Relaxed structures from a DFT study of P on Hf's site in HfO2 (P21/c)

They can include metastable forms, forms that only their symmetry keeps from distorting, and reference structures, such as a clean host or a free molecule. Many lattices were held, and may come from another functional. Learned potentials proposed many of the starting structures, and made any amorphous part.

A supercell with the defect (31 Hf, 64 O and 1 P atoms, charge -1), relaxed in r2SCAN:
96
Lattice="1.7293 0 -10.4475 9.3624 0 5.2101 -5.1136 -10.3633 0.0068" pbc="T T T"
O -1.339 -8.639 -9.623
Hf -2.542 -10.206 -8.928
O -0.75 -5.989 -8.682
O 4.351 -0.854 -8.661
O 1.062 -9.059 -7.95
O 1.153 -3.975 -7.788
O 1.529 -6.573 -7.729
O 1.646 -1.189 -7.577
O 3.469 -4.251 -7.058
O -1.724 -9.451 -7.027
Hf 5.073 -5.417 -6.771
Hf 5.057 -0.205 -6.767
Hf 0.015 -5.358 -6.75
Hf 2.17 -2.805 -6.355
Hf 7.218 -2.813 -6.374
Hf 2.186 -7.999 -6.317
O -1.205 -6.895 -6.034
O 3.89 -6.89 -6.024
O 3.931 -1.733 -6.046
O 8.938 -1.646 -5.857
O 5.763 -3.931 -5.351
O 0.602 -9.086 -5.333
O 5.687 -9.058 -5.335
O 0.597 -3.908 -5.288
O 1.117 -6.419 -5.111
O 6.22 -6.428 -5.111
O 1.093 -1.261 -5.087
O 6.2 -1.227 -5.134
O 2.926 -8.655 -4.42
O -2.187 -8.623 -4.406
O 2.94 -3.464 -4.442
O 7.932 -3.249 -4.374
P 9.22 -2.208 -4.283
Hf 4.641 -2.369 -4.156
Hf 4.649 -7.552 -4.14
Hf -0.469 -7.525 -4.149
Hf -0.453 -2.383 -4.124
Hf -3.356 -10.152 -3.696
Hf 1.691 -10.112 -3.712
Hf 6.864 -4.974 -3.683
Hf 1.753 -4.94 -3.689
O 8.542 -0.943 -3.475
O -1.636 -6.033 -3.416
O 3.473 -6.048 -3.417
O 3.487 -0.854 -3.439
O 0.17 -9.015 -2.724
O 5.277 -9.005 -2.727
O 0.175 -3.845 -2.718
O 5.299 -3.84 -2.737
O 0.679 -1.346 -2.55
O 0.684 -6.519 -2.496
O 5.81 -6.487 -2.517
O 5.787 -1.326 -2.513
O 2.513 -9.506 -1.857
O -2.618 -9.504 -1.797
O 2.514 -4.294 -1.82
O 7.617 -4.304 -1.818
Hf -0.867 -5.413 -1.499
Hf 4.204 -5.384 -1.533
Hf 4.214 -0.23 -1.521
Hf 9.384 -0.231 -1.524
Hf 1.327 -8.01 -1.086
Hf 6.451 -7.983 -1.101
Hf 6.44 -2.8 -1.094
Hf 1.275 -2.799 -1.044
O -2.073 -6.914 -0.802
O 3.046 -6.912 -0.809
O 3.085 -1.754 -0.833
O 8.149 -1.697 -0.802
O -0.117 -4.062 -0.167
O -0.245 -9.128 -0.107
O 4.881 -9.119 -0.116
O 4.877 -3.929 -0.123
O 0.412 -1.116 -0.051
O 0.249 -6.517 0.131
O 5.353 -6.435 0.106
O 5.378 -1.259 0.108
O 2.108 -8.705 0.778
O 2.093 -3.455 0.81
O 7.174 -3.466 0.795
Hf -1.331 -7.572 1.097
Hf 3.79 -7.552 1.081
Hf 3.78 -2.372 1.062
Hf 0.903 -10.158 1.54
Hf 6.011 -4.966 1.516
Hf 0.853 -4.928 1.524
O 2.598 -6.081 1.802
O 7.678 -0.951 1.899
O 4.429 -9.045 2.505
O 4.445 -3.856 2.476
O 4.937 -6.529 2.715
O 4.917 -1.345 2.712
O 1.651 -9.486 3.419
O 6.754 -4.278 3.453
Hf 8.532 -0.203 3.701
Hf 5.576 -7.996 4.153

A supercell with the defect (31 Hf, 64 O and 1 P atoms, charge -1), relaxed in HSE06:
96
Lattice="1.7293 0 -10.4475 9.3624 0 5.2101 -5.1136 -10.3633 0.0068" pbc="T T T"
O -1.329 -8.655 -9.64
Hf -2.539 -10.208 -8.928
O -0.761 -6.004 -8.663
O 4.341 -0.871 -8.645
O 1.072 -9.065 -7.958
O 1.165 -3.987 -7.783
O 1.516 -6.578 -7.72
O 1.639 -1.185 -7.57
O 3.485 -4.232 -7.079
O -1.714 -9.436 -7.044
Hf 5.068 -5.416 -6.77
Hf 5.053 -0.205 -6.767
Hf 0.013 -5.357 -6.749
Hf 2.175 -2.806 -6.355
Hf 7.222 -2.813 -6.375
Hf 2.191 -8.001 -6.318
O -1.216 -6.881 -6.016
O 3.878 -6.872 -6.007
O 3.92 -1.715 -6.028
O 8.929 -1.634 -5.843
O 5.774 -3.93 -5.36
O 0.614 -9.084 -5.341
O 5.695 -9.052 -5.343
O 0.606 -3.903 -5.292
O 1.104 -6.418 -5.103
O 6.209 -6.428 -5.102
O 1.082 -1.26 -5.082
O 6.186 -1.227 -5.126
O 2.952 -3.481 -4.461
O 2.934 -8.668 -4.437
O -2.176 -8.64 -4.424
O 7.937 -3.254 -4.387
P 9.213 -2.206 -4.285
Hf 4.637 -2.367 -4.156
Hf 4.645 -7.552 -4.14
Hf -0.473 -7.523 -4.149
Hf -0.456 -2.382 -4.124
Hf -3.352 -10.152 -3.696
Hf 1.695 -10.109 -3.713
Hf 6.864 -4.975 -3.678
Hf 1.758 -4.938 -3.688
O 8.53 -0.958 -3.464
O 3.464 -6.064 -3.398
O -1.646 -6.048 -3.4
O 3.476 -0.87 -3.423
O 0.181 -9.016 -2.732
O 5.288 -9.006 -2.735
O 0.185 -3.846 -2.723
O 5.309 -3.841 -2.743
O 0.673 -6.518 -2.487
O 5.8 -6.483 -2.508
O 0.669 -1.344 -2.548
O 5.776 -1.323 -2.505
O 2.523 -9.493 -1.872
O -2.609 -9.489 -1.813
O 2.524 -4.278 -1.836
O 7.625 -4.291 -1.83
Hf -0.869 -5.413 -1.498
Hf 4.198 -5.385 -1.532
Hf 4.21 -0.23 -1.52
Hf 9.382 -0.231 -1.523
Hf 1.331 -8.011 -1.086
Hf 6.457 -7.984 -1.101
Hf 6.445 -2.8 -1.092
Hf 1.279 -2.797 -1.043
O -2.083 -6.897 -0.783
O 3.035 -6.896 -0.791
O 3.078 -1.74 -0.817
O 8.14 -1.682 -0.786
O -0.1 -4.068 -0.175
O -0.233 -9.129 -0.116
O 4.891 -9.118 -0.124
O 4.888 -3.928 -0.13
O 0.405 -1.112 -0.053
O 0.239 -6.521 0.139
O 5.342 -6.436 0.115
O 5.369 -1.262 0.117
O 2.117 -8.719 0.763
O 2.103 -3.468 0.792
O 7.183 -3.48 0.781
Hf -1.335 -7.572 1.098
Hf 3.785 -7.551 1.082
Hf 3.777 -2.372 1.062
Hf 0.909 -10.16 1.54
Hf 6.017 -4.966 1.517
Hf 0.859 -4.927 1.523
O 2.589 -6.095 1.819
O 7.669 -0.965 1.915
O 4.438 -9.049 2.498
O 4.459 -3.856 2.469
O 4.924 -6.528 2.723
O 4.906 -1.345 2.721
O 1.662 -9.471 3.403
O 6.761 -4.267 3.44
Hf 8.534 -0.199 3.699
Hf 5.582 -7.996 4.155

A supercell with the defect (31 Hf, 64 O and 1 P atoms, charge -1), relaxed in PBEsol:
96
Lattice="1.7293 0 -10.4475 9.3624 0 5.2101 -5.1136 -10.3633 0.0068" pbc="T T T"
O -1.337 -8.64 -9.625
Hf -2.546 -10.2 -8.929
O -0.754 -5.994 -8.676
O 4.348 -0.853 -8.661
O 1.061 -9.056 -7.949
O 1.145 -3.967 -7.793
O 1.53 -6.57 -7.731
O 1.645 -1.195 -7.581
O 3.467 -4.251 -7.059
O -1.724 -9.454 -7.028
Hf 5.074 -5.42 -6.771
Hf 5.06 -0.21 -6.768
Hf 0.016 -5.363 -6.748
Hf 2.168 -2.808 -6.353
Hf 7.218 -2.816 -6.373
Hf 2.184 -8.004 -6.318
O -1.206 -6.896 -6.033
O 3.888 -6.891 -6.023
O 3.93 -1.734 -6.046
O 8.939 -1.648 -5.869
O 0.603 -9.088 -5.332
O 5.688 -9.06 -5.332
O 0.598 -3.909 -5.288
O 5.762 -3.932 -5.349
O 1.117 -6.418 -5.113
O 6.219 -6.427 -5.113
O 1.093 -1.26 -5.089
O 6.202 -1.228 -5.136
O 2.928 -8.654 -4.421
O -2.185 -8.623 -4.407
O 2.941 -3.462 -4.442
O 7.938 -3.259 -4.38
P 9.247 -2.213 -4.285
Hf 4.644 -2.364 -4.156
Hf -0.466 -7.521 -4.148
Hf 4.652 -7.547 -4.139
Hf -0.453 -2.377 -4.124
Hf -3.358 -10.146 -3.696
Hf 1.693 -10.111 -3.713
Hf 6.863 -4.969 -3.683
Hf 1.752 -4.935 -3.689
O 8.547 -0.941 -3.472
O -1.638 -6.032 -3.416
O 3.471 -6.047 -3.416
O 3.485 -0.854 -3.438
O 0.172 -9.015 -2.723
O 5.278 -9.004 -2.725
O 0.176 -3.843 -2.715
O 5.3 -3.839 -2.735
O 0.683 -6.519 -2.498
O 5.808 -6.488 -2.519
O 0.678 -1.345 -2.549
O 5.786 -1.328 -2.516
O 2.516 -9.507 -1.857
O -2.616 -9.504 -1.798
O 2.515 -4.294 -1.82
O 7.618 -4.306 -1.817
Hf -0.866 -5.416 -1.499
Hf 4.206 -5.389 -1.533
Hf 4.217 -0.234 -1.521
Hf 9.386 -0.236 -1.525
Hf 1.325 -8.015 -1.088
Hf 6.449 -7.987 -1.102
Hf 6.438 -2.805 -1.095
Hf 1.272 -2.804 -1.046
O -2.077 -6.912 -0.8
O 3.044 -6.912 -0.809
O 3.079 -1.752 -0.831
O 8.148 -1.7 -0.802
O -0.127 -4.054 -0.162
O -0.245 -9.128 -0.106
O 4.881 -9.12 -0.114
O 4.877 -3.929 -0.122
O 0.398 -1.125 -0.045
O 0.248 -6.511 0.127
O 5.352 -6.433 0.103
O 5.376 -1.258 0.105
O 2.108 -8.701 0.778
O 2.093 -3.457 0.807
O 7.175 -3.464 0.794
Hf -1.331 -7.566 1.097
Hf 3.791 -7.546 1.081
Hf 3.78 -2.367 1.062
Hf 0.9 -10.152 1.537
Hf 6.008 -4.961 1.516
Hf 0.85 -4.925 1.524
O 2.595 -6.08 1.803
O 7.677 -0.946 1.894
O 4.429 -9.042 2.507
O 4.442 -3.855 2.477
O 4.935 -6.529 2.712
O 4.916 -1.345 2.708
O 1.653 -9.485 3.417
O 6.753 -4.281 3.448
Hf 8.533 -0.206 3.699
Hf 5.573 -8.001 4.152

A supercell with the defect (31 Hf, 64 O and 1 P atoms, charge -1), relaxed in RPBE:
96
Lattice="1.7293 0 -10.4475 9.3624 0 5.2101 -5.1136 -10.3633 0.0068" pbc="T T T"
O -1.36 -8.605 -9.591
Hf -2.546 -10.204 -8.928
O -0.727 -5.96 -8.716
O 4.373 -0.819 -8.695
O 1.046 -9.048 -7.941
O 1.118 -3.944 -7.804
O 1.547 -6.566 -7.738
O 1.652 -1.207 -7.599
O -1.745 -9.485 -6.992
O 3.433 -4.291 -7.02
Hf 0.016 -5.358 -6.751
Hf 5.075 -5.417 -6.775
Hf 5.062 -0.208 -6.768
Hf 2.162 -2.804 -6.355
Hf 7.219 -2.814 -6.367
Hf 2.181 -7.998 -6.315
O -1.182 -6.927 -6.068
O 3.911 -6.924 -6.056
O 3.953 -1.77 -6.081
O 8.964 -1.682 -5.892
O 0.589 -9.093 -5.325
O 5.675 -9.067 -5.326
O 0.583 -3.916 -5.284
O 5.752 -3.934 -5.339
O 1.133 -6.417 -5.12
O 6.235 -6.424 -5.124
O 1.107 -1.259 -5.097
O 6.218 -1.228 -5.143
O -2.21 -8.588 -4.373
O 2.909 -8.626 -4.389
O 2.916 -3.428 -4.406
O 7.942 -3.248 -4.352
P 9.267 -2.219 -4.287
Hf 4.644 -2.37 -4.158
Hf -0.465 -7.526 -4.149
Hf 4.653 -7.55 -4.14
Hf -0.453 -2.38 -4.126
Hf -3.361 -10.149 -3.695
Hf 1.695 -10.118 -3.711
Hf 6.868 -4.973 -3.687
Hf 1.749 -4.94 -3.687
O 3.494 -6.014 -3.452
O 8.576 -0.916 -3.506
O 3.508 -0.819 -3.474
O -1.614 -6 -3.449
O 0.158 -9.014 -2.716
O 5.263 -9.004 -2.719
O 0.159 -3.84 -2.708
O 5.286 -3.837 -2.729
O 0.692 -1.349 -2.553
O 0.698 -6.523 -2.506
O 5.824 -6.494 -2.529
O 5.801 -1.332 -2.524
O -2.639 -9.534 -1.767
O 2.498 -9.535 -1.83
O 2.49 -4.328 -1.785
O 7.596 -4.338 -1.787
Hf -0.866 -5.409 -1.5
Hf 4.208 -5.384 -1.536
Hf 4.216 -0.231 -1.524
Hf 9.388 -0.237 -1.531
Hf 1.325 -8.011 -1.09
Hf 6.446 -7.983 -1.101
Hf 6.435 -2.802 -1.095
Hf 1.265 -2.801 -1.042
O 3.096 -1.785 -0.866
O -2.055 -6.943 -0.836
O 3.068 -6.943 -0.845
O 8.166 -1.727 -0.833
O -0.262 -9.128 -0.099
O 4.865 -9.124 -0.108
O -0.161 -4.039 -0.15
O 4.861 -3.931 -0.115
O 0.405 -1.127 -0.041
O 0.263 -6.502 0.119
O 5.368 -6.429 0.093
O 5.388 -1.252 0.095
O 2.089 -8.676 0.805
O 2.067 -3.425 0.842
O 7.153 -3.434 0.823
Hf -1.33 -7.569 1.093
Hf 3.792 -7.548 1.077
Hf 3.781 -2.371 1.059
Hf 0.895 -10.155 1.539
Hf 6.006 -4.965 1.517
Hf 0.836 -4.923 1.525
O 2.613 -6.048 1.769
O 7.695 -0.921 1.865
O 4.413 -9.037 2.511
O 4.424 -3.853 2.485
O 4.952 -6.531 2.703
O 4.933 -1.349 2.7
O 1.629 -9.517 3.451
O 6.734 -4.308 3.475
Hf 8.529 -0.205 3.701
Hf 5.571 -7.996 4.151
